Relaxed structures from a DFT study of cyclo[CH2CH2CH2CH2CH2CH2] adsorbed on Si-terminated TiSi(210) (axes b < c < a)

They can include metastable forms and reference structures, such as a clean host or a free molecule. Learned potentials proposed many of the starting structures, and made any amorphous part.

A slab (C6H12Si32Ti32), relaxed in rev-vdW-DF2 with the first 36 atoms held:
82
Lattice="10.9641 0 0 -4.5495 8.8918 0 0 0 27.5" pbc="T T F"
Si -0.157 1.901 6
Si 4.657 3.206 6
Si -2.432 6.347 6
Si 2.382 7.652 6
Ti 2.087 3.151 6.142
Ti 6.984 4.295 6.142
Ti -0.188 7.597 6.142
Ti 4.709 8.741 6.142
Ti 1.447 0.019 6.636
Ti 6.344 1.162 6.636
Ti -0.828 4.465 6.636
Ti 4.069 5.608 6.636
Si 3.774 1.107 6.778
Si 8.588 2.413 6.778
Si 1.499 5.553 6.778
Si 6.313 6.859 6.778
Si 8.401 0.67 8.426
Si 2.251 1.975 8.426
Si 6.126 5.116 8.426
Si -0.024 6.421 8.426
Ti -0.319 1.92 8.568
Ti 4.578 3.064 8.568
Ti -2.594 6.366 8.568
Ti 2.303 7.51 8.568
Ti 7.73 3.234 9.062
Ti 1.663 4.377 9.062
Ti 5.455 7.68 9.062
Ti -0.612 8.823 9.062
Si 6.182 1.181 9.204
Si -0.907 4.322 9.204
Si 3.907 5.627 9.204
Si -3.182 8.768 9.204
Si -0.155 0.744 10.852
Si 3.72 3.885 10.852
Si -2.43 5.19 10.852
Si 1.445 8.331 10.852
Ti 8.228 0.701 11.034
Ti 2.172 1.821 11.037
Ti 5.956 5.141 11.045
Ti -0.102 6.268 11.039
Ti 5.321 2 11.505
Ti -0.748 3.141 11.504
Ti 3.042 6.446 11.507
Ti -3.026 7.587 11.511
Si 1.52 4.346 11.623
Si 5.345 7.585 11.626
Si -0.756 8.789 11.624
Si 7.623 3.133 11.655
Ti -0.213 0.634 13.35
Ti 1.306 8.359 13.348
Ti 3.589 3.924 13.352
Ti -2.491 5.083 13.354
Si 1.311 2.728 13.522
Si 6.176 3.921 13.538
Si -0.971 7.171 13.531
Si 3.896 8.37 13.486
Ti 2.93 0.824 13.763
Ti 0.667 5.277 13.764
Ti 5.589 6.355 13.771
Ti 7.867 1.906 13.861
Si 5.209 1.839 14.161
Si -0.922 3.203 14.164
Si 2.96 6.291 14.185
Si -3.215 7.632 14.194
H 7.74 0.885 15.75
H 8.051 2.58 16.376
H 10.06 1.096 16.643
C 7.927 1.518 16.665
H 4.356 7.798 16.757
H 1.746 8.18 16.984
H 5.797 1.721 17.051
C 9.197 0.969 17.319
C 6.697 1.331 17.555
C 4.466 8.386 17.689
C 1.967 8.745 17.911
H 9.413 1.561 18.228
H 5.369 8.007 18.194
H 6.832 1.926 18.476
C 3.227 8.169 18.565
H 1.095 8.615 18.572
H 3.092 7.094 18.769
H 3.383 8.66 19.543

A slab (C6H12Si32Ti32), relaxed in rev-vdW-DF2 with the first 36 atoms held:
82
Lattice="10.9641 0 0 -4.5495 8.8918 0 0 0 27.5" pbc="T T F"
Si -0.157 1.901 6
Si 4.657 3.206 6
Si -2.432 6.347 6
Si 2.382 7.652 6
Ti 2.087 3.151 6.142
Ti 6.984 4.295 6.142
Ti -0.188 7.597 6.142
Ti 4.709 8.741 6.142
Ti 1.447 0.019 6.636
Ti 6.344 1.162 6.636
Ti -0.828 4.465 6.636
Ti 4.069 5.608 6.636
Si 3.774 1.107 6.778
Si 8.588 2.413 6.778
Si 1.499 5.553 6.778
Si 6.313 6.859 6.778
Si 8.401 0.67 8.426
Si 2.251 1.975 8.426
Si 6.126 5.116 8.426
Si -0.024 6.421 8.426
Ti -0.319 1.92 8.568
Ti 4.578 3.064 8.568
Ti -2.594 6.366 8.568
Ti 2.303 7.51 8.568
Ti 7.73 3.234 9.062
Ti 1.663 4.377 9.062
Ti 5.455 7.68 9.062
Ti -0.612 8.823 9.062
Si 6.182 1.181 9.204
Si -0.907 4.322 9.204
Si 3.907 5.627 9.204
Si -3.182 8.768 9.204
Si -0.155 0.744 10.852
Si 3.72 3.885 10.852
Si -2.43 5.19 10.852
Si 1.445 8.331 10.852
Ti 8.23 0.696 11.038
Ti 2.176 1.817 11.034
Ti 5.955 5.142 11.036
Ti -0.103 6.269 11.046
Ti 5.319 2 11.505
Ti -0.749 3.14 11.505
Ti 3.042 6.442 11.513
Ti -3.02 7.589 11.506
Si 7.621 3.137 11.625
Si 1.521 4.344 11.624
Si 5.344 7.583 11.626
Si -0.757 8.796 11.652
Ti -0.217 0.621 13.347
Ti 3.595 3.91 13.349
Ti -2.48 5.067 13.352
Ti 1.32 8.35 13.355
Si 1.309 2.712 13.484
Si 6.184 3.915 13.521
Si -0.965 7.164 13.539
Si 3.903 8.357 13.53
Ti 7.875 1.901 13.764
Ti 0.667 5.263 13.771
Ti 5.588 6.342 13.764
Ti 2.94 0.823 13.858
Si 5.261 1.829 14.167
Si -0.927 3.173 14.182
Si 2.964 6.272 14.195
Si -3.22 7.604 14.166
H 2.073 1.389 15.746
H 3.544 0.562 16.453
H 3.69 3.063 16.645
C 2.642 1.158 16.692
H 1.269 3.588 16.651
H -0.128 1.354 16.907
H -3.139 8.304 17.09
C 3.014 2.505 17.315
C 1.674 0.367 17.573
C 1.756 3.327 17.611
C 0.415 1.191 17.859
H 2.029 4.28 18.092
H 3.571 2.322 18.252
H 2.184 0.118 18.522
H -0.268 0.629 18.516
C 0.761 2.549 18.479
H -0.154 3.144 18.629
H 1.201 2.388 19.481

A slab (C6H12Si32Ti32), relaxed in rev-vdW-DF2 with the first 36 atoms held:
82
Lattice="10.9641 0 0 -4.5495 8.8918 0 0 0 27.5" pbc="T T F"
Si -0.157 1.901 6
Si 4.657 3.206 6
Si -2.432 6.347 6
Si 2.382 7.652 6
Ti 2.087 3.151 6.142
Ti 6.984 4.295 6.142
Ti -0.188 7.597 6.142
Ti 4.709 8.741 6.142
Ti 1.447 0.019 6.636
Ti 6.344 1.162 6.636
Ti -0.828 4.465 6.636
Ti 4.069 5.608 6.636
Si 3.774 1.107 6.778
Si 8.588 2.413 6.778
Si 1.499 5.553 6.778
Si 6.313 6.859 6.778
Si 8.401 0.67 8.426
Si 2.251 1.975 8.426
Si 6.126 5.116 8.426
Si -0.024 6.421 8.426
Ti -0.319 1.92 8.568
Ti 4.578 3.064 8.568
Ti -2.594 6.366 8.568
Ti 2.303 7.51 8.568
Ti 7.73 3.234 9.062
Ti 1.663 4.377 9.062
Ti 5.455 7.68 9.062
Ti -0.612 8.823 9.062
Si 6.182 1.181 9.204
Si -0.907 4.322 9.204
Si 3.907 5.627 9.204
Si -3.182 8.768 9.204
Si -0.155 0.744 10.852
Si 3.72 3.885 10.852
Si -2.43 5.19 10.852
Si 1.445 8.331 10.852
Ti 8.23 0.696 11.044
Ti 2.174 1.822 11.039
Ti 5.953 5.147 11.035
Ti -0.102 6.266 11.037
Ti 5.317 2 11.507
Ti -0.752 3.141 11.511
Ti 3.046 6.445 11.506
Ti -3.022 7.587 11.504
Si 7.619 3.139 11.625
Si 1.519 4.343 11.625
Si -0.754 8.791 11.623
Si 5.348 7.579 11.651
Ti -2.486 5.078 13.349
Ti -0.217 0.637 13.355
Ti 3.584 3.914 13.351
Ti 1.314 8.367 13.352
Si 1.305 2.725 13.531
Si 6.171 3.923 13.494
Si -0.964 7.174 13.524
Si 3.901 8.364 13.531
Ti 2.942 0.831 13.764
Ti 7.866 1.908 13.768
Ti 0.656 5.27 13.765
Ti 5.597 6.353 13.852
Si 5.236 1.843 14.183
Si -0.94 3.185 14.194
Si 2.938 6.282 14.166
Si -3.199 7.652 14.162
H 6.194 5.591 15.788
H 4.94 6.768 16.413
H 4.21 4.375 16.66
C 5.668 5.988 16.703
H 6.435 3.302 16.812
H 8.302 5.15 17.05
H -3.7 7.409 17.095
C 4.967 4.79 17.348
C 6.766 6.565 17.599
C 5.985 3.714 17.736
C 7.782 5.482 17.97
H 5.475 2.874 18.235
H 4.425 5.136 18.247
H 6.297 6.969 18.515
C 7.097 4.278 18.626
H -2.408 5.897 18.634
H 7.838 3.494 18.85
H 6.666 4.591 19.595

A slab (C6H12Si32Ti32), relaxed in rev-vdW-DF2 with the first 36 atoms held:
82
Lattice="10.9641 0 0 -4.5495 8.8918 0 0 0 27.5" pbc="T T F"
Si -0.157 1.901 6
Si 4.657 3.206 6
Si -2.432 6.347 6
Si 2.382 7.652 6
Ti 2.087 3.151 6.142
Ti 6.984 4.295 6.142
Ti -0.188 7.597 6.142
Ti 4.709 8.741 6.142
Ti 1.447 0.019 6.636
Ti 6.344 1.162 6.636
Ti -0.828 4.465 6.636
Ti 4.069 5.608 6.636
Si 3.774 1.107 6.778
Si 8.588 2.413 6.778
Si 1.499 5.553 6.778
Si 6.313 6.859 6.778
Si 8.401 0.67 8.426
Si 2.251 1.975 8.426
Si 6.126 5.116 8.426
Si -0.024 6.421 8.426
Ti -0.319 1.92 8.568
Ti 4.578 3.064 8.568
Ti -2.594 6.366 8.568
Ti 2.303 7.51 8.568
Ti 7.73 3.234 9.062
Ti 1.663 4.377 9.062
Ti 5.455 7.68 9.062
Ti -0.612 8.823 9.062
Si 6.182 1.181 9.204
Si -0.907 4.322 9.204
Si 3.907 5.627 9.204
Si -3.182 8.768 9.204
Si -0.155 0.744 10.852
Si 3.72 3.885 10.852
Si -2.43 5.19 10.852
Si 1.445 8.331 10.852
Ti 8.229 0.697 11.037
Ti 2.173 1.821 11.045
Ti 5.955 5.143 11.037
Ti -0.1 6.263 11.037
Ti 5.317 1.996 11.513
Ti -0.748 3.142 11.507
Ti 3.045 6.446 11.504
Ti -3.024 7.586 11.505
Si 7.618 3.138 11.627
Si 1.518 4.347 11.646
Si 5.346 7.584 11.625
Si -0.754 8.787 11.624
Ti -0.208 0.624 13.352
Ti 3.594 3.904 13.355
Ti -2.49 5.069 13.351
Ti 1.318 8.357 13.351
Si 1.307 2.72 13.534
Si 6.178 3.913 13.53
Si -0.965 7.16 13.5
Si 3.908 8.362 13.523
Ti 2.941 0.82 13.768
Ti 7.864 1.898 13.767
Ti 0.669 5.271 13.836
Ti 5.599 6.348 13.764
Si 5.238 1.828 14.194
Si -0.945 3.165 14.174
Si 2.986 6.273 14.163
Si -3.205 7.621 14.18
H 0.409 6.123 15.81
H 0.595 4.502 16.622
H -1.261 7.821 16.678
H -1.747 5.398 16.797
C 0.419 5.577 16.797
H 1.341 8.208 16.825
H 2.521 6.034 17.108
C -0.951 5.822 17.433
C 1.553 6.205 17.609
C -1.187 7.318 17.662
C 1.309 7.703 17.811
H -2.157 7.477 18.162
H -0.994 5.286 18.399
H 2.119 8.146 18.413
C -0.052 7.96 18.465
H 4.322 0.151 18.57
H 1.607 5.699 18.59
H -0.047 7.541 19.489

A slab (C6H12Si32Ti32), relaxed in rev-vdW-DF2 with the first 36 atoms held:
82
Lattice="10.9641 0 0 -4.5495 8.8918 0 0 0 27.5" pbc="T T F"
Si -0.157 1.901 6
Si 4.657 3.206 6
Si -2.432 6.347 6
Si 2.382 7.652 6
Ti 2.087 3.151 6.142
Ti 6.984 4.295 6.142
Ti -0.188 7.597 6.142
Ti 4.709 8.741 6.142
Ti 1.447 0.019 6.636
Ti 6.344 1.162 6.636
Ti -0.828 4.465 6.636
Ti 4.069 5.608 6.636
Si 3.774 1.107 6.778
Si 8.588 2.413 6.778
Si 1.499 5.553 6.778
Si 6.313 6.859 6.778
Si 8.401 0.67 8.426
Si 2.251 1.975 8.426
Si 6.126 5.116 8.426
Si -0.024 6.421 8.426
Ti -0.319 1.92 8.568
Ti 4.578 3.064 8.568
Ti -2.594 6.366 8.568
Ti 2.303 7.51 8.568
Ti 7.73 3.234 9.062
Ti 1.663 4.377 9.062
Ti 5.455 7.68 9.062
Ti -0.612 8.823 9.062
Si 6.182 1.181 9.204
Si -0.907 4.322 9.204
Si 3.907 5.627 9.204
Si -3.182 8.768 9.204
Si -0.155 0.744 10.852
Si 3.72 3.885 10.852
Si -2.43 5.19 10.852
Si 1.445 8.331 10.852
Ti 8.23 0.696 11.044
Ti 2.174 1.821 11.039
Ti 5.953 5.147 11.036
Ti -0.101 6.266 11.038
Ti 5.317 1.999 11.506
Ti -0.751 3.141 11.512
Ti 3.045 6.445 11.51
Ti -3.022 7.588 11.502
Si 7.619 3.139 11.626
Si 1.519 4.343 11.626
Si 5.346 7.581 11.646
Si -0.754 8.79 11.624
Ti -2.487 5.078 13.35
Ti -0.218 0.636 13.354
Ti 3.585 3.913 13.351
Ti 1.316 8.364 13.353
Si 1.305 2.724 13.53
Si 6.172 3.921 13.496
Si -0.964 7.172 13.525
Si 3.902 8.363 13.535
Ti 2.941 0.83 13.764
Ti 7.866 1.908 13.771
Ti 0.66 5.27 13.768
Ti 5.599 6.35 13.83
Si 5.236 1.84 14.181
Si -0.939 3.185 14.194
Si 2.947 6.279 14.177
Si -3.201 7.65 14.158
H 6.195 5.692 15.808
H 6.934 3.398 16.563
H -2.457 5.49 16.749
H 4.884 6.591 16.693
H 4.571 4.098 16.783
C 5.752 5.923 16.818
H -3.803 7.544 17.141
C 5.339 4.576 17.415
C 6.552 3.654 17.571
C 6.868 6.595 17.62
C -2.889 5.664 17.755
H 6.25 2.703 18.039
H 8.552 3.65 18.419
C 7.678 4.319 18.369
H 4.876 4.753 18.403
H -2.099 6.146 18.353
H 6.478 6.849 18.623
H 7.342 4.479 19.411
